Orthorhombic TiNb3C4 from first principles

This crystal was built from TiNb3B4 (Pmm2; itself a constructed crystal) by replacing B by C.

Method
Structure relaxed by r2SCAN in our DFT code. Also run on that structure: RPA@r2SCAN (VASP). Relaxed separately: the hybrid HSE06 (our DFT code) and PBEsol (our DFT code).

Computing times, on virtual CPUs of a shared AMD EPYC server
Method | k-points | One run
r2SCAN (our DFT code) | 13×12×5 | 1.9 min on 1 CPU
PBEsol (our DFT code) | 13×12×5 | 70 s on 1 CPU
r2SCAN+D3(BJ)-ATM (our DFT code) | 13×12×5 | 2.7 min on 2 CPUs
HSE06 (our DFT code) | 11×10×4 | 4.4 min on 4 CPUs
RPA@r2SCAN (VASP) | n/a | not given
One run is the wall time to compute the 8-atom cell from scratch, at fixed geometry with those k-points, plus any analysis of its bands, orbitals and charges, which differs between methods. The RPA's time for a cell covers about twenty starts of its program, on the primitive cell and several k-meshes, which count as one run.

An atom moved by 0.8 Å as the cell relaxed, so its bonds may not be those that it was built with. A machine-learned potential finds that this structure, once disturbed, distorts and gains at least 362 meV per atom. The formation energy's elemental references include diamond-cubic C. The RPA's numerical error is about 5 meV per atom in a crystal with a clear gap and 15 in one without, or at times three times that, so it doesn't resolve smaller differences. HSE06 tends to make a metal's bands too wide and its moments too large, so a GGA is often nearer to measurement. The density of states is a broadened average over interpolated bands, and can be 20% or more from the value at the Fermi level itself.

Structure
The crystal is orthorhombic (Pmm2). Its primitive cell in POSCAR format:
TiNb3C4
1.0
3.1001 0 0
0 3.0875 0
0 0 10.1237
C Ti Nb
4 1 3
Direct
0 0 0.7867
0 0.5 0.2803
0.5 0 0.5008
0.5 0.5 0.0043
0 0 0
0 0.5 0.495
0.5 0 0.2851
0.5 0.5 0.7948

Properties
Property | Method and value
Formation energy (eV/atom) | r2SCAN gives −0.385, HSE06 gives −0.354, PBEsol gives −0.300, RPA@r2SCAN gives −0.296
Volume per atom (Å³) | r2SCAN gives 12.11, HSE06 gives 11.88, PBEsol gives 11.63
Density of states at E_F (states/eV per atom) | r2SCAN gives 0.44, HSE06 gives 0.35, PBEsol gives 0.45
Highest phonon at Γ (cm⁻¹) | PBEsol gives 603

It has no band gap in r2SCAN, and the states at the Fermi level are mainly Nb d and Ti d. It has none in HSE06 either.

Stability
At 0 K, r2SCAN finds a vibration that is very soft or unstable.